Relaxed point defects in Zr2FeNiSb2 (R3m)

Each is one defect in a periodic cell, named by the atoms that it adds and removes. Nearby atoms may have rearranged, and its site needn't be the most stable one. Unless it was free, the lattice is the bulk crystal's, which may come from another functional.

Fe in place of one Zr atom (Fe9Ni8Sb16Zr15, charge -3, atomic moments summing to 3.2 μB), loosely relaxed in r2SCAN:
48
Lattice="2.1602 -6.2361 6.9974 -6.4807 1.2472 6.9974 -2.1602 -8.7305 -6.9974" pbc="T T T"
Fe -2.172 -8.736 -4.464
Zr -2.182 -6.236 -3.571
Sb -2.161 -8.726 -1.841
Ni -4.338 -9.988 -0.901
Ni -2.161 -6.213 -0.895
Zr -2.162 -11.183 0.023
Zr -4.296 -7.483 0.019
Zr -0.008 -7.508 0.003
Zr -2.17 -3.73 0.027
Sb -2.166 -13.728 1.747
Sb -6.505 -6.233 1.744
Sb -4.356 -9.982 1.778
Sb 0.023 -9.984 1.781
Sb -2.164 -6.229 1.782
Sb -4.333 -2.507 1.786
Sb -0.007 -2.501 1.765
Fe -2.169 -11.252 2.515
Fe -2.163 -8.741 2.488
Fe -4.371 -7.454 2.513
Fe 0.036 -7.467 2.512
Fe -6.483 -3.752 2.563
Fe -2.156 -3.735 2.562
Zr -4.316 -12.488 3.424
Zr -6.481 -8.719 3.412
Zr -4.332 -5.01 3.419
Zr 0.011 -5.005 3.422
Zr -2.174 -1.253 3.409
Sb -2.176 -11.13 5.133
Sb -0.106 -7.551 5.114
Sb -4.244 -7.538 5.123
Sb -6.496 -11.226 5.175
Sb -6.488 -3.749 5.18
Sb -2.157 -3.746 5.18
Sb -4.326 0.001 5.18
Ni -4.325 -12.47 6.104
Ni -6.456 -8.736 6.096
Ni -4.309 -5.003 6.109
Ni 0 -5.006 6.104
Ni -6.486 -1.248 6.106
Ni -2.159 -8.734 6.195
Zr -4.312 -9.973 7.007
Zr -2.155 -6.259 7.015
Zr 2.137 -6.253 6.991
Zr -4.323 -2.491 7.013
Sb -4.314 -4.994 8.747
Fe -2.156 -6.242 9.549
Fe -4.324 -2.5 9.536
Zr -4.333 -7.47 10.429

Fe in place of one Ni atom (Fe9Ni7Sb16Zr16, charge -1, atomic moments summing to 1.1 μB), loosely relaxed in r2SCAN:
48
Lattice="2.1602 -6.2361 6.9974 -6.4807 1.2472 6.9974 -2.1602 -8.7305 -6.9974" pbc="T T T"
Fe -2.158 -8.73 -4.483
Zr -2.173 -6.232 -3.605
Sb -2.173 -8.732 -1.853
Ni -4.318 -9.977 -0.909
Ni -2.162 -6.246 -0.912
Zr -2.158 -11.223 -0.004
Zr -4.323 -7.477 -0.007
Zr -2.162 -3.738 -0.006
Sb -2.165 -13.726 1.741
Sb -4.325 -9.983 1.739
Sb -0.003 -9.976 1.736
Sb -6.489 -6.227 1.741
Sb -2.166 -6.234 1.74
Sb -4.33 -2.496 1.716
Sb -0.001 -2.493 1.742
Fe -2.157 -11.236 2.501
Fe -4.328 -7.479 2.502
Fe 0.013 -7.47 2.502
Fe -6.483 -3.741 2.541
Fe -2.147 -3.743 2.536
Zr -4.32 -12.477 3.387
Zr -6.486 -8.722 3.384
Zr -2.166 -8.726 3.372
Zr -4.331 -4.984 3.391
Zr 0.003 -4.992 3.391
Zr -2.176 -1.251 3.388
Sb -6.484 -11.222 5.142
Sb -2.177 -11.211 5.148
Sb -0.018 -7.486 5.149
Sb -4.309 -7.495 5.154
Sb -6.491 -3.739 5.152
Sb -2.167 -3.743 5.151
Sb -4.33 -0.004 5.15
Ni -4.323 -12.482 6.081
Ni -6.491 -8.724 6.075
Fe -2.148 -8.733 6.073
Ni -4.324 -4.979 6.083
Ni 0.017 -4.981 6.083
Ni -6.469 -1.24 6.089
Zr -4.332 -9.983 6.99
Zr -6.473 -6.236 6.986
Zr -2.152 -6.223 6.987
Zr -4.319 -2.49 6.996
Sb -4.316 -4.991 8.736
Fe -2.153 -6.234 9.539
Fe -4.315 -2.489 9.51
Zr -4.325 -7.484 10.387
Zr -4.319 -4.988 13.988

Fe in place of one Ni atom (Fe9Ni7Sb16Zr16, charge +1, atomic moments summing to 3.5 μB), loosely relaxed in r2SCAN:
48
Lattice="2.1602 -6.2361 6.9974 -6.4807 1.2472 6.9974 -2.1602 -8.7305 -6.9974" pbc="T T T"
Fe -2.173 -8.735 -4.469
Zr -2.16 -6.22 -3.596
Sb -2.174 -8.732 -1.84
Ni -4.32 -9.975 -0.907
Ni -2.153 -6.244 -0.909
Zr -2.162 -11.218 -0.009
Zr -4.323 -7.478 -0.007
Zr -2.123 -3.757 -0.018
Sb -2.155 -13.707 1.734
Sb -4.335 -9.983 1.729
Sb 0 -9.994 1.722
Sb -6.491 -6.238 1.742
Sb -2.175 -6.232 1.74
Sb -4.331 -2.509 1.696
Sb 0.013 -2.492 1.726
Fe -2.16 -11.224 2.5
Fe -4.329 -7.479 2.508
Fe 0.016 -7.49 2.523
Fe -6.481 -3.738 2.53
Fe -2.141 -3.731 2.548
Zr -2.185 -8.743 3.343
Zr -4.325 -12.446 3.4
Zr -6.485 -8.729 3.39
Zr -4.34 -4.997 3.392
Zr 0.004 -4.983 3.399
Zr -2.155 -1.246 3.405
Sb -6.491 -11.222 5.14
Sb -2.166 -11.225 5.15
Sb -6.484 -3.741 5.145
Sb -4.322 -7.491 5.151
Sb -0.001 -7.479 5.169
Sb -2.172 -3.741 5.164
Sb -4.327 0 5.173
Ni -4.325 -12.479 6.084
Ni -6.492 -8.726 6.076
Fe -2.154 -8.723 6.059
Ni -4.33 -4.981 6.081
Ni 0.012 -4.975 6.087
Ni -6.464 -1.242 6.086
Zr -4.355 -9.999 6.981
Zr -6.469 -6.236 6.962
Zr -2.158 -6.204 6.984
Zr 2.158 -6.229 6.987
Zr -4.315 -2.491 6.987
Sb -4.324 -4.983 8.73
Fe -2.152 -6.231 9.546
Fe -4.318 -2.491 9.513
Zr -4.33 -7.505 10.394

Fe in place of one Sb atom (Fe9Ni8Sb15Zr16, charge +1, atomic moments summing to 2.9 μB), loosely relaxed in r2SCAN:
48
Lattice="2.1602 -6.2361 6.9974 -6.4807 1.2472 6.9974 -2.1602 -8.7305 -6.9974" pbc="T T T"
Fe -2.147 -8.705 -4.46
Zr -2.136 -6.228 -3.609
Sb -2.161 -8.732 -1.834
Ni -4.307 -9.986 -0.883
Ni -2.153 -6.239 -0.91
Zr -2.151 -11.228 0.01
Zr -4.306 -7.498 0.002
Zr 0.001 -7.48 0.001
Zr -2.194 -3.718 0.007
Sb -2.154 -13.731 1.734
Sb -0.005 -9.971 1.741
Sb -6.469 -6.237 1.737
Sb -2.172 -6.242 1.74
Sb -0.01 -2.481 1.74
Sb -4.321 -9.984 1.765
Fe -4.315 -2.505 1.836
Fe -2.154 -11.247 2.542
Fe -4.311 -7.489 2.534
Fe -0.011 -7.468 2.549
Fe -6.361 -3.66 2.502
Fe -2.286 -3.677 2.506
Zr -4.328 -12.499 3.398
Zr -6.479 -8.724 3.407
Zr -2.174 -8.74 3.423
Zr -4.331 -4.986 3.41
Zr -0.027 -4.971 3.393
Zr -2.161 -1.255 3.403
Sb -2.159 -11.252 5.161
Sb -6.48 -11.224 5.162
Sb -4.338 -7.48 5.168
Sb 0.008 -7.476 5.168
Sb -2.174 -3.751 5.199
Sb -6.486 -3.728 5.195
Sb -4.321 -0.017 5.186
Ni -4.306 -12.481 6.086
Ni -6.473 -8.726 6.099
Ni -2.156 -8.733 6.127
Ni -4.321 -4.992 6.116
Ni 0.01 -4.991 6.086
Ni -6.472 -1.238 6.114
Zr -6.476 -13.708 6.994
Zr -4.283 -9.965 6.996
Zr -2.159 -6.28 7.005
Zr -4.317 -2.498 7.017
Sb -4.334 -4.992 8.747
Fe -2.154 -6.354 9.511
Fe -4.326 -2.505 9.54
Zr -4.31 -7.478 10.396

Fe in place of one Sb atom (Fe9Ni8Sb15Zr16, charge -1, atomic moments summing to 4.5 μB), loosely relaxed in r2SCAN:
48
Lattice="2.1602 -6.2361 6.9974 -6.4807 1.2472 6.9974 -2.1602 -8.7305 -6.9974" pbc="T T T"
Fe -2.138 -8.71 -4.485
Zr -2.168 -6.244 -3.612
Sb -2.178 -8.74 -1.862
Ni -4.314 -9.99 -0.902
Ni -2.169 -6.242 -0.921
Zr -2.15 -11.23 -0.01
Zr -4.311 -7.484 -0.007
Zr -2.239 -3.692 0.022
Sb -2.158 -13.743 1.729
Sb -4.322 -9.984 1.736
Sb 0 -9.97 1.72
Sb -6.465 -6.218 1.726
Sb -2.164 -6.225 1.73
Sb -0.004 -2.494 1.74
Fe -4.291 -2.511 1.803
Fe -2.158 -11.245 2.502
Fe -4.316 -7.488 2.49
Fe 0 -7.47 2.504
Fe -6.423 -3.676 2.526
Fe -2.216 -3.711 2.522
Zr -4.321 -12.472 3.397
Zr -6.476 -8.719 3.377
Zr -2.165 -8.731 3.357
Zr 0.028 -4.999 3.399
Zr -4.326 -4.926 3.37
Zr -2.199 -1.285 3.379
Sb -2.163 -11.224 5.135
Sb -4.325 -7.466 5.119
Sb -0.002 -7.492 5.141
Sb -6.465 -11.211 5.162
Sb -2.16 -3.778 5.19
Sb -6.51 -3.723 5.193
Sb -4.325 -0.002 5.18
Ni -4.306 -12.461 6.084
Ni -6.474 -8.717 6.072
Ni -2.158 -8.737 6.057
Ni -4.321 -4.992 6.093
Ni 0.017 -5.004 6.089
Ni -6.473 -1.235 6.105
Zr -6.475 -13.716 6.994
Zr -4.239 -9.906 7.007
Zr -2.166 -6.352 7.02
Zr -6.48 -6.236 6.976
Zr -4.317 -2.496 6.996
Sb -4.325 -4.993 8.72
Fe -2.167 -6.303 9.533
Fe -4.307 -2.504 9.522
Zr -4.311 -7.476 10.382

Fe in place of one Sb atom (Fe9Ni8Sb15Zr16, charge -3, atomic moments summing to 2.2 μB), loosely relaxed in r2SCAN:
48
Lattice="2.1602 -6.2361 6.9974 -6.4807 1.2472 6.9974 -2.1602 -8.7305 -6.9974" pbc="T T T"
Fe -2.146 -8.713 -4.551
Zr -2.149 -6.33 -3.542
Fe -2.155 -8.735 -1.791
Ni -4.379 -10.003 -0.891
Ni -2.149 -6.184 -0.898
Zr -2.176 -11.113 -0.09
Zr -0.085 -7.557 -0.097
Zr -4.221 -7.536 -0.104
Zr -2.152 -3.717 0.018
Sb -2.165 -13.665 1.706
Sb -6.428 -6.261 1.716
Sb -2.153 -6.234 1.732
Sb -4.371 -9.961 1.752
Sb 0.01 -10.034 1.754
Sb -4.27 -2.47 1.795
Sb 0.001 -2.493 1.754
Fe -2.173 -11.21 2.539
Fe -4.291 -7.479 2.537
Fe -0.008 -7.51 2.528
Fe -6.435 -3.746 2.535
Fe -2.132 -3.738 2.537
Zr -4.327 -12.475 3.378
Zr -2.166 -8.738 3.371
Zr -4.313 -5.008 3.395
Zr -0.004 -4.991 3.394
Zr -6.561 -8.676 3.481
Zr -2.059 -1.157 3.474
Sb -2.152 -11.222 5.148
Sb -0.009 -7.487 5.139
Sb -6.473 -11.221 5.162
Sb -4.315 -7.498 5.16
Sb -6.484 -3.748 5.156
Sb -2.175 -3.732 5.154
Sb -4.328 -0.009 5.152
Ni -4.299 -12.478 6.072
Ni -6.425 -8.774 6.116
Ni -2.137 -8.721 6.104
Ni -4.323 -5.005 6.08
Ni 0 -4.984 6.069
Ni -6.483 -1.246 6.085
Zr -4.264 -9.99 7.026
Zr -2.155 -6.229 7.003
Zr -4.347 -2.519 7.016
Sb -4.363 -5.017 8.715
Fe -2.158 -6.213 9.512
Fe -4.341 -2.513 9.531
Zr -4.326 -7.488 10.38
Zr -4.314 -4.985 13.967

Fe in place of one Sb atom (Fe9Ni8Sb15Zr16, charge +2, atomic moments summing to 3.9 μB), loosely relaxed in r2SCAN:
48
Lattice="2.1602 -6.2361 6.9974 -6.4807 1.2472 6.9974 -2.1602 -8.7305 -6.9974" pbc="T T T"
Fe -2.143 -8.694 -4.456
Zr -2.151 -6.232 -3.604
Sb -2.15 -8.728 -1.83
Ni -4.306 -9.983 -0.882
Ni -2.154 -6.237 -0.91
Zr -2.156 -11.222 0.01
Zr -4.307 -7.497 0.004
Zr -2.192 -3.719 -0.024
Sb -2.152 -13.731 1.726
Sb -0.004 -9.964 1.74
Sb -6.459 -6.242 1.73
Sb -2.181 -6.245 1.737
Sb -0.006 -2.475 1.738
Sb -4.32 -9.987 1.761
Fe -4.316 -2.498 1.815
Fe -2.151 -11.252 2.544
Fe -4.313 -7.501 2.542
Fe -2.307 -3.658 2.498
Fe -6.318 -3.638 2.491
Fe -0.02 -7.462 2.556
Zr -4.322 -12.476 3.402
Zr -6.482 -8.731 3.413
Zr -2.174 -8.742 3.427
Zr -4.327 -5.013 3.438
Zr -0.008 -4.978 3.399
Zr -2.145 -1.243 3.427
Sb -6.484 -11.226 5.167
Sb -2.157 -11.248 5.161
Sb -4.339 -7.495 5.171
Sb -0.008 -7.47 5.171
Sb -6.484 -3.736 5.197
Sb -2.172 -3.744 5.196
Sb -4.317 -0.009 5.185
Ni -4.307 -12.478 6.083
Ni -6.472 -8.729 6.103
Ni -2.158 -8.735 6.128
Ni -4.32 -4.993 6.115
Ni 0.007 -4.993 6.087
Ni -6.475 -1.238 6.115
Zr -6.478 -13.711 6.994
Zr -4.287 -9.971 6.969
Zr -2.165 -6.275 6.971
Zr -6.476 -6.233 7.003
Zr -4.314 -2.495 7.02
Sb -4.338 -5.002 8.741
Fe -2.164 -6.391 9.499
Fe -4.324 -2.513 9.546
Zr -4.338 -7.467 10.441

Fe in place of one Sb atom (Fe9Ni8Sb15Zr16, charge -2, atomic moments summing to 5 μB), loosely relaxed in r2SCAN:
48
Lattice="2.1602 -6.2361 6.9974 -6.4807 1.2472 6.9974 -2.1602 -8.7305 -6.9974" pbc="T T T"
Fe -2.15 -8.724 -4.381
Zr -2.153 -6.262 -3.555
Fe -2.152 -8.73 -1.919
Ni -4.315 -9.97 -0.915
Ni -2.151 -6.248 -0.911
Zr -4.241 -7.525 -0.059
Zr -2.166 -11.136 -0.05
Zr -0.061 -7.532 -0.05
Zr -2.152 -3.728 0.013
Sb -2.156 -13.687 1.719
Sb -4.348 -9.97 1.743
Sb 0.003 -10.009 1.748
Sb -6.452 -6.257 1.724
Sb -2.156 -6.236 1.734
Sb -4.293 -2.484 1.766
Sb 0.002 -2.488 1.751
Fe -2.175 -11.215 2.533
Fe -4.295 -7.478 2.536
Fe 0.001 -7.497 2.536
Fe -6.445 -3.743 2.524
Fe -2.139 -3.743 2.525
Zr -4.328 -12.473 3.38
Zr -2.168 -8.738 3.376
Zr -4.312 -5.003 3.392
Zr -0.002 -4.993 3.39
Zr -2.133 -1.216 3.443
Zr -6.495 -8.714 3.454
Sb -0.007 -7.487 5.147
Sb -6.479 -11.219 5.162
Sb -2.154 -11.227 5.155
Sb -4.319 -7.49 5.163
Sb -6.483 -3.75 5.16
Sb -2.166 -3.732 5.157
Sb -4.32 -0.007 5.155
Ni -4.314 -12.481 6.079
Ni -6.483 -8.731 6.093
Ni -2.142 -8.726 6.099
Ni -4.319 -4.998 6.085
Ni 0.014 -4.988 6.077
Ni -6.477 -1.237 6.09
Zr -4.287 -9.984 7.014
Zr -2.154 -6.23 6.999
Zr -4.331 -2.511 7.009
Sb -4.348 -5.011 8.724
Fe -2.16 -6.22 9.509
Fe -4.33 -2.51 9.521
Zr -4.324 -7.487 10.384
Zr -4.314 -4.986 13.95

Fe in place of one Sb atom (Fe9Ni8Sb15Zr16, charge -4, atomic moments summing to 1.2 μB), loosely relaxed in r2SCAN:
48
Lattice="2.1602 -6.2361 6.9974 -6.4807 1.2472 6.9974 -2.1602 -8.7305 -6.9974" pbc="T T T"
Fe -2.141 -8.712 -4.52
Zr -2.142 -6.333 -3.534
Fe -2.15 -8.736 -1.798
Ni -4.428 -10.028 -0.893
Ni -2.157 -6.124 -0.913
Zr -2.172 -11.026 -0.102
Zr -4.147 -7.575 -0.116
Zr -0.185 -7.617 -0.113
Zr -2.15 -3.704 0.015
Sb -2.159 -13.657 1.693
Sb -6.421 -6.269 1.705
Sb -2.15 -6.221 1.732
Sb -4.385 -9.969 1.755
Sb 0.022 -10.042 1.756
Sb -4.263 -2.463 1.803
Sb 0 -2.484 1.763
Fe -2.172 -11.212 2.54
Fe -4.289 -7.48 2.543
Fe -0.011 -7.515 2.545
Fe -6.426 -3.74 2.534
Fe -2.13 -3.737 2.538
Zr -2.169 -8.741 3.342
Zr -4.332 -12.484 3.375
Zr -4.32 -5.007 3.401
Zr 0 -4.99 3.397
Zr -6.558 -8.672 3.499
Zr -2.055 -1.147 3.493
Sb -2.156 -11.217 5.145
Sb -0.014 -7.482 5.14
Sb -6.468 -11.234 5.163
Sb -4.305 -7.496 5.17
Sb -6.485 -3.746 5.157
Sb -2.179 -3.731 5.158
Sb -4.328 -0.007 5.158
Ni -4.292 -12.488 6.071
Ni -6.375 -8.812 6.106
Ni -2.133 -8.715 6.106
Ni -4.33 -5.013 6.078
Ni 0.001 -4.977 6.066
Ni -6.485 -1.237 6.087
Zr -4.253 -9.999 7.021
Zr -2.151 -6.223 7.007
Zr -4.359 -2.527 7.014
Sb -4.384 -5.029 8.698
Fe -2.159 -6.21 9.51
Fe -4.347 -2.516 9.533
Zr -4.321 -7.483 10.383
Zr -4.314 -4.984 13.967

Ni in place of one Zr atom (Fe8Ni9Sb16Zr15, charge +2, atomic moments summing to 4.1 μB), loosely relaxed in r2SCAN:
48
Lattice="2.1602 -6.2361 6.9974 -6.4807 1.2472 6.9974 -2.1602 -8.7305 -6.9974" pbc="T T T"
Fe -2.143 -8.727 -4.48
Zr -2.116 -6.246 -3.596
Sb -2.167 -8.734 -1.863
Ni -4.316 -9.978 -0.94
Ni -2.156 -6.247 -0.922
Zr -2.158 -11.225 -0.074
Zr -4.315 -7.495 -0.069
Zr -0.011 -7.491 -0.021
Zr -2.162 -3.725 -0.027
Sb -2.159 -13.712 1.72
Sb -4.34 -9.997 1.695
Sb 0.017 -9.961 1.716
Sb -6.474 -6.251 1.715
Sb -2.14 -6.236 1.722
Sb -4.33 -2.492 1.716
Sb -0.01 -2.508 1.722
Fe -0.066 -7.531 2.531
Fe -6.467 -3.758 2.518
Fe -2.163 -3.732 2.516
Fe -2.144 -11.073 2.594
Fe -4.182 -7.56 2.593
Ni -2.251 -8.771 3.268
Zr -4.364 -12.507 3.39
Zr -6.518 -8.772 3.391
Zr -4.302 -4.953 3.4
Zr -0.016 -4.991 3.4
Zr -2.17 -1.242 3.368
Sb -6.483 -11.237 5.148
Sb -0.056 -7.506 5.122
Sb -2.172 -3.735 5.141
Sb -4.331 -0.019 5.137
Sb -2.163 -11.197 5.18
Sb -4.311 -7.496 5.183
Sb -6.483 -3.749 5.151
Ni -2.16 -8.725 6.021
Ni -4.305 -12.494 6.076
Ni -6.487 -8.741 6.073
Ni -4.321 -4.982 6.082
Ni 0.003 -4.976 6.08
Ni -6.484 -1.249 6.073
Zr -4.311 -9.986 6.976
Zr -2.159 -6.23 6.977
Zr -4.344 -2.502 6.977
Sb -4.334 -4.996 8.712
Fe -2.164 -6.224 9.507
Fe -4.329 -2.512 9.518
Zr -4.334 -7.498 10.391
Zr -4.325 -5.006 13.966

Ni in place of one Zr atom (Fe8Ni9Sb16Zr15, charge +4, atomic moments summing to 1.9 μB), loosely relaxed in r2SCAN:
48
Lattice="2.1602 -6.2361 6.9974 -6.4807 1.2472 6.9974 -2.1602 -8.7305 -6.9974" pbc="T T T"
Fe -2.134 -8.716 -4.472
Zr -2.117 -6.244 -3.604
Sb -2.174 -8.742 -1.871
Ni -4.322 -9.982 -0.944
Ni -2.149 -6.257 -0.943
Zr -2.17 -11.222 -0.083
Zr -4.318 -7.512 -0.068
Zr -8.623 -7.484 -0.012
Zr -2.158 -3.717 -0.046
Sb -2.158 -13.7 1.724
Sb -4.36 -10.011 1.686
Sb 0.042 -10.016 1.669
Sb -6.446 -6.256 1.72
Sb -2.171 -6.187 1.67
Sb -4.318 -2.49 1.696
Sb -0.02 -2.497 1.714
Fe -6.449 -3.754 2.516
Fe -2.17 -3.726 2.518
Fe -2.145 -11.01 2.605
Fe -4.121 -7.598 2.605
Fe -0.221 -7.61 2.62
Zr -4.363 -12.501 3.386
Zr -6.505 -8.773 3.383
Ni -2.179 -8.743 3.383
Zr -4.303 -4.965 3.401
Zr -0.027 -4.951 3.414
Zr -2.17 -1.237 3.364
Sb -6.492 -3.745 5.148
Sb -2.189 -3.733 5.147
Sb -4.328 -0.017 5.142
Sb -6.47 -11.241 5.156
Sb -2.156 -11.223 5.17
Sb -4.316 -7.498 5.174
Sb -0.007 -7.471 5.189
Ni -2.149 -8.719 5.968
Ni -4.294 -12.499 6.076
Ni -6.484 -8.742 6.055
Ni -4.347 -4.994 6.082
Ni 0.003 -4.955 6.09
Ni -6.472 -1.248 6.07
Zr -6.5 -6.251 6.926
Zr -4.287 -9.998 6.956
Zr -2.17 -6.223 6.974
Zr -4.354 -2.506 6.97
Sb -4.37 -5.001 8.71
Fe -2.188 -6.223 9.512
Fe -4.357 -2.526 9.537
Zr -4.3 -7.509 10.39

Ni in place of one Zr atom (Fe8Ni9Sb16Zr15, charge -2, atomic moments summing to 2.3 μB), relaxed in r2SCAN:
48
Lattice="2.1602 -6.2361 6.9974 -6.4807 1.2472 6.9974 -2.1602 -8.7305 -6.9974" pbc="T T T"
Fe -2.163 -8.738 -4.468
Zr -2.176 -6.239 -3.584
Sb -2.167 -8.733 -1.846
Ni -4.336 -9.988 -0.909
Ni -2.16 -6.22 -0.909
Zr -2.157 -11.192 0.012
Zr -4.291 -7.478 -0.004
Zr -0.011 -7.517 -0.004
Zr -2.172 -3.74 0.012
Sb -2.164 -13.728 1.741
Sb -6.5 -6.233 1.731
Sb -4.339 -9.985 1.771
Sb 0.014 -9.989 1.779
Sb -2.161 -6.223 1.773
Sb -4.333 -2.506 1.775
Sb -0.005 -2.504 1.761
Ni -2.168 -8.732 2.104
Fe -2.158 -11.233 2.501
Fe -4.334 -7.475 2.498
Fe 0.007 -7.486 2.512
Fe -6.476 -3.752 2.562
Fe -2.155 -3.734 2.557
Zr -4.316 -12.484 3.413
Zr -6.481 -8.724 3.412
Zr -4.334 -5.009 3.421
Zr 0.005 -5 3.42
Zr -2.169 -1.252 3.403
Sb -2.175 -11.139 5.136
Sb -4.248 -7.534 5.133
Sb -0.092 -7.538 5.136
Sb -6.493 -11.23 5.168
Sb -6.489 -3.751 5.18
Sb -2.164 -3.75 5.172
Sb -4.325 0.001 5.172
Ni -4.324 -12.474 6.094
Ni -6.46 -8.741 6.085
Ni -4.313 -4.998 6.107
Ni 0.001 -5.001 6.102
Ni -6.48 -1.248 6.108
Ni -2.156 -8.735 6.191
Zr -4.311 -9.972 7.003
Zr -2.158 -6.26 7.009
Zr 2.14 -6.25 6.99
Zr -4.318 -2.498 7.008
Sb -4.319 -4.999 8.744
Fe -2.154 -6.24 9.547
Fe -4.324 -2.503 9.534
Zr -4.331 -7.471 10.424

Ni in place of one Zr atom (Fe8Ni9Sb16Zr15, charge -4), loosely relaxed in r2SCAN:
48
Lattice="2.1602 -6.2361 6.9974 -6.4807 1.2472 6.9974 -2.1602 -8.7305 -6.9974" pbc="T T T"
Fe -2.155 -8.743 -4.323
Zr -2.162 -6.293 -3.639
Sb -2.168 -8.767 -1.818
Ni -4.315 -10.007 -0.902
Ni -2.147 -6.266 -0.906
Zr -2.114 -11.293 0
Zr -4.314 -7.506 -0.004
Zr -2.139 -3.753 -0.013
Ni -0.008 -13.624 0.368
Sb -0.01 -2.397 1.644
Sb -2.126 -13.803 1.685
Sb -4.312 -10.01 1.736
Sb -6.523 -6.332 1.685
Sb -2.157 -6.255 1.737
Sb -4.322 -2.52 1.73
Sb 0.013 -10.003 1.754
Fe -2.149 -11.236 2.522
Fe -4.294 -7.517 2.525
Fe 0.007 -7.503 2.5
Fe -6.455 -3.769 2.513
Fe -2.165 -3.763 2.506
Zr -4.287 -12.512 3.373
Zr -6.507 -8.762 3.401
Zr -2.139 -8.751 3.394
Zr -4.346 -5.03 3.363
Zr -0.002 -4.961 3.351
Zr -2.161 -1.247 3.396
Sb -6.475 -11.299 5.137
Sb -2.149 -11.248 5.145
Sb -4.325 -7.522 5.147
Sb -6.494 -3.783 5.13
Sb -2.176 -3.754 5.134
Sb 0.06 -7.462 5.185
Sb -4.382 0.011 5.207
Ni -4.227 -12.468 6.038
Ni -0.096 -4.987 6.025
Ni -6.475 -1.359 6.038
Ni -2.142 -8.758 6.074
Ni -6.464 -8.747 6.095
Ni -4.324 -5.019 6.071
Zr -4.334 -10.04 7.003
Zr -6.475 -6.26 6.993
Zr -2.164 -6.264 6.978
Zr -4.33 -2.51 6.98
Sb -4.321 -5.006 8.734
Fe -2.168 -6.266 9.506
Fe -4.312 -2.516 9.486
Zr -4.311 -7.502 10.395

Ni in place of one Zr atom (Fe8Ni9Sb16Zr15, charge +1, atomic moments summing to 5.3 μB), loosely relaxed in r2SCAN:
48
Lattice="2.1602 -6.2361 6.9974 -6.4807 1.2472 6.9974 -2.1602 -8.7305 -6.9974" pbc="T T T"
Fe -2.142 -8.732 -4.486
Zr -2.124 -6.246 -3.61
Sb -2.168 -8.733 -1.867
Ni -4.319 -9.98 -0.939
Ni -2.154 -6.245 -0.933
Zr -2.159 -11.226 -0.065
Zr -4.311 -7.488 -0.066
Zr -2.162 -3.733 -0.022
Sb -2.162 -13.713 1.726
Sb -4.332 -9.991 1.703
Sb -0.003 -9.962 1.719
Sb -6.472 -6.25 1.721
Sb -2.15 -6.248 1.714
Sb -4.328 -2.494 1.72
Sb -0.013 -2.507 1.719
Fe -0.053 -7.522 2.545
Fe -6.464 -3.759 2.516
Fe -2.166 -3.73 2.516
Fe -2.155 -11.119 2.57
Fe -4.219 -7.544 2.574
Ni -2.245 -8.775 3.225
Zr -4.354 -12.487 3.392
Zr -6.511 -8.763 3.389
Zr -4.308 -4.963 3.398
Zr -0.01 -4.976 3.403
Zr -2.166 -1.245 3.368
Sb -0.065 -7.515 5.148
Sb -6.482 -3.744 5.15
Sb -2.174 -3.738 5.143
Sb -4.328 -0.011 5.14
Sb -6.481 -11.24 5.152
Sb -2.159 -11.182 5.165
Sb -4.295 -7.507 5.17
Ni -4.304 -12.486 6.077
Ni -6.484 -8.742 6.065
Ni -2.165 -8.731 6.053
Ni -4.321 -4.984 6.084
Ni 0.002 -4.98 6.084
Ni -6.477 -1.247 6.077
Zr -4.316 -9.983 6.98
Zr -6.489 -6.253 6.964
Zr -2.162 -6.236 6.982
Zr -4.332 -2.5 6.984
Sb -4.338 -4.997 8.726
Fe -2.16 -6.229 9.513
Fe -4.334 -2.504 9.523
Zr -4.317 -7.488 10.392
Zr -4.322 -4.999 13.968

Ni in place of one Zr atom (Fe8Ni9Sb16Zr15, charge -1, atomic moments summing to 3.4 μB), loosely relaxed in r2SCAN:
48
Lattice="2.1602 -6.2361 6.9974 -6.4807 1.2472 6.9974 -2.1602 -8.7305 -6.9974" pbc="T T T"
Fe -2.168 -8.727 -4.466
Zr -2.151 -6.233 -3.583
Sb -2.171 -8.729 -1.846
Ni -4.332 -9.993 -0.912
Ni -2.154 -6.227 -0.907
Zr -2.158 -11.196 -0.013
Zr -4.302 -7.48 -0.011
Zr -2.167 -3.737 0.013
Sb -2.169 -13.715 1.745
Sb -6.496 -6.236 1.728
Sb -4.369 -9.986 1.752
Sb 0.047 -9.989 1.758
Sb -2.159 -6.226 1.761
Sb -4.328 -2.506 1.772
Sb -0.007 -2.502 1.76
Ni -2.156 -8.777 2.183
Fe -4.326 -7.49 2.49
Fe -0.003 -7.499 2.508
Fe -2.157 -11.158 2.551
Fe -6.47 -3.755 2.564
Fe -2.153 -3.74 2.556
Zr -4.345 -12.484 3.415
Zr -6.49 -8.722 3.412
Zr -4.33 -5.006 3.417
Zr 0.005 -5.002 3.42
Zr -2.173 -1.248 3.399
Sb -4.247 -7.537 5.128
Sb -0.088 -7.534 5.139
Sb -6.495 -11.226 5.168
Sb -2.173 -11.17 5.172
Sb -6.485 -3.749 5.177
Sb -2.166 -3.748 5.167
Sb -4.326 -0.002 5.173
Ni -4.33 -12.476 6.094
Ni -6.466 -8.743 6.083
Ni -4.31 -5.001 6.102
Ni 0.002 -4.983 6.107
Ni -6.482 -1.247 6.107
Ni -2.153 -8.739 6.181
Zr -4.306 -9.975 6.996
Zr -6.485 -6.263 6.978
Zr -2.158 -6.259 7.006
Zr 2.14 -6.248 6.988
Zr -4.329 -2.502 7.002
Sb -4.323 -5.002 8.733
Fe -2.156 -6.229 9.545
Fe -4.328 -2.51 9.536
Zr -4.327 -7.471 10.427
